Relaxed structures: Sc2GeTe

In Sc2GeTe, one Ge atom in 8 was replaced by P or Sb. All runs used one cell of 32 atoms, in which the atoms and the lattice relaxed.

P substituting for Ge in Sc2GeTe (P63/mmc), 1 in 8, relaxed in r2SCAN (VASP):
{"group": "P-3m1", "cell": {"a": 8.022, "c": 13.369}, "sites": [["Ge", "1b", 0, 0, 0.5], ["Ge", "3e", 0, 0.5, 0], ["Ge", "3f", 0, 0.5, 0.5], ["P", "1a", 0, 0, 0], ["Sc", "2d", "1/3", "2/3", 0.1084], ["Sc", "2d", "1/3", "2/3", 0.3922], ["Sc", "6i", 0.1657, 0.3314, 0.8934], ["Sc", "6i", 0.1667, 0.3335, 0.6077], ["Te", "2d", "1/3", "2/3", 0.7517], ["Te", "6i", 0.1662, 0.3325, 0.2491]]}

P substituting for Ge in Sc2GeTe (P63/mmc), 1 in 8, relaxed in PBEsol (Quantum ESPRESSO):
{"group": "P-3m1", "cell": {"a": 7.904, "c": 13.172}, "sites": [["Ge", "1b", 0, 0, 0.5], ["Ge", "3e", 0, 0.5, 0], ["Ge", "3f", 0, 0.5, 0.5], ["P", "1a", 0, 0, 0], ["Sc", "2d", "1/3", "2/3", 0.1095], ["Sc", "2d", "1/3", "2/3", 0.3909], ["Sc", "6i", 0.1647, 0.3294, 0.8927], ["Sc", "6i", 0.1669, 0.3338, 0.6091], ["Te", "2d", "1/3", "2/3", 0.7521], ["Te", "6i", 0.1664, 0.3327, 0.2494]]}

Sb substituting for Ge in Sc2GeTe (P63/mmc), 1 in 8, relaxed in r2SCAN (VASP):
{"group": "P-3m1", "cell": {"a": 8.087, "c": 13.419}, "sites": [["Ge", "1b", 0, 0, 0.5], ["Ge", "3e", 0, 0.5, 0], ["Ge", "3f", 0, 0.5, 0.5], ["Sb", "1a", 0, 0, 0], ["Sc", "2d", "1/3", "2/3", 0.1087], ["Sc", "2d", "1/3", "2/3", 0.3928], ["Sc", "6i", 0.1656, 0.3312, 0.6061], ["Sc", "6i", 0.1742, 0.3484, 0.8882], ["Te", "2d", "1/3", "2/3", 0.7448], ["Te", "6i", 0.1666, 0.3333, 0.25]]}

Sb substituting for Ge in Sc2GeTe (P63/mmc), 1 in 8, relaxed in PBEsol (Quantum ESPRESSO):
{"group": "P-3m1", "cell": {"a": 7.969, "c": 13.218}, "sites": [["Ge", "1b", 0, 0, 0.5], ["Ge", "3e", 0, 0.5, 0], ["Ge", "3f", 0, 0.5, 0.5], ["Sb", "1a", 0, 0, 0], ["Sc", "2d", "1/3", "2/3", 0.1097], ["Sc", "2d", "1/3", "2/3", 0.3916], ["Sc", "6i", 0.1655, 0.331, 0.6074], ["Sc", "6i", 0.1739, 0.3478, 0.887], ["Te", "2d", "1/3", "2/3", 0.7439], ["Te", "6i", 0.1667, 0.3333, 0.2501]]}
